Relaxed structures: Sc3AlO

In Sc3AlO, every Sc atom was replaced by In, Lu or Bi. Each began in the structure of Sc3AlO, and the atoms and the lattice relaxed within its symmetry.

Sc3AlO (Pm-3m), relaxed in PBEsol (VASP):
{"group": "Pm-3m", "cell": {"a": 4.342}, "sites": [["Al", "1a", 0, 0, 0], ["O", "1b", 0.5, 0.5, 0.5], ["Sc", "3c", 0, 0.5, 0.5]]}

Sc3AlO (Pm-3m), relaxed in AM05 (Quantum ESPRESSO):
{"group": "Pm-3m", "cell": {"a": 4.343}, "sites": [["Al", "1a", 0, 0, 0], ["O", "1b", 0.5, 0.5, 0.5], ["Sc", "3c", 0, 0.5, 0.5]]}

Sc3AlO (Pm-3m), relaxed in mBEEF (VASP):
{"group": "Pm-3m", "cell": {"a": 4.397}, "sites": [["Al", "1a", 0, 0, 0], ["O", "1b", 0.5, 0.5, 0.5], ["Sc", "3c", 0, 0.5, 0.5]]}

Sc3AlO (Pm-3m), relaxed in LDA (SIESTA):
{"group": "Pm-3m", "cell": {"a": 4.298}, "sites": [["Al", "1a", 0, 0, 0], ["O", "1b", 0.5, 0.5, 0.5], ["Sc", "3c", 0, 0.5, 0.5]]}

In3AlO (Pm-3m), unstable to distortion according to a learned potential, relaxed in r2SCAN (VASP):
{"group": "Pm-3m", "cell": {"a": 4.734}, "sites": [["Al", "1a", 0, 0, 0], ["In", "3c", 0, 0.5, 0.5], ["O", "1b", 0.5, 0.5, 0.5]]}

In3AlO (Pm-3m), unstable to distortion according to a learned potential, relaxed in mBEEF (VASP):
{"group": "Pm-3m", "cell": {"a": 4.729}, "sites": [["Al", "1a", 0, 0, 0], ["In", "3c", 0, 0.5, 0.5], ["O", "1b", 0.5, 0.5, 0.5]]}

Lu3AlO (Pm-3m), relaxed in mBEEF (VASP):
{"group": "Pm-3m", "cell": {"a": 4.582}, "sites": [["Al", "1a", 0, 0, 0], ["Lu", "3c", 0, 0.5, 0.5], ["O", "1b", 0.5, 0.5, 0.5]]}

Bi3AlO (Pm-3m), unstable to distortion according to a learned potential, relaxed in PBEsol (VASP):
{"group": "Pm-3m", "cell": {"a": 4.895}, "sites": [["Al", "1a", 0, 0, 0], ["Bi", "3c", 0, 0.5, 0.5], ["O", "1b", 0.5, 0.5, 0.5]]}

Bi3AlO (Pm-3m), unstable to distortion according to a learned potential, relaxed in AM05 (Quantum ESPRESSO):
{"group": "Pm-3m", "cell": {"a": 4.893}, "sites": [["Al", "1a", 0, 0, 0], ["Bi", "3c", 0, 0.5, 0.5], ["O", "1b", 0.5, 0.5, 0.5]]}

Bi3AlO (Pm-3m), unstable to distortion according to a learned potential, relaxed in mBEEF (VASP):
{"group": "Pm-3m", "cell": {"a": 4.895}, "sites": [["Al", "1a", 0, 0, 0], ["Bi", "3c", 0, 0.5, 0.5], ["O", "1b", 0.5, 0.5, 0.5]]}

Bi3AlO (Pm-3m), unstable to distortion according to a learned potential, relaxed in LDA (SIESTA):
{"group": "Pm-3m", "cell": {"a": 4.91}, "sites": [["Al", "1a", 0, 0, 0], ["Bi", "3c", 0, 0.5, 0.5], ["O", "1b", 0.5, 0.5, 0.5]]}

In3AlO (Pm-3m), held on the lattice of Sc3AlO, relaxed in PBEsol (VASP):
{"group": "Pm-3m", "cell": {"a": 4.342}, "sites": [["Al", "1a", 0, 0, 0], ["In", "3c", 0, 0.5, 0.5], ["O", "1b", 0.5, 0.5, 0.5]]}

In3AlO (Pm-3m), held on the lattice of Sc3AlO, relaxed in r2SCAN (VASP):
{"group": "Pm-3m", "cell": {"a": 4.381}, "sites": [["Al", "1a", 0, 0, 0], ["In", "3c", 0, 0.5, 0.5], ["O", "1b", 0.5, 0.5, 0.5]]}

In3AlO (Pm-3m), held on the lattice of Sc3AlO, relaxed in mBEEF (VASP):
{"group": "Pm-3m", "cell": {"a": 4.398}, "sites": [["Al", "1a", 0, 0, 0], ["In", "3c", 0, 0.5, 0.5], ["O", "1b", 0.5, 0.5, 0.5]]}
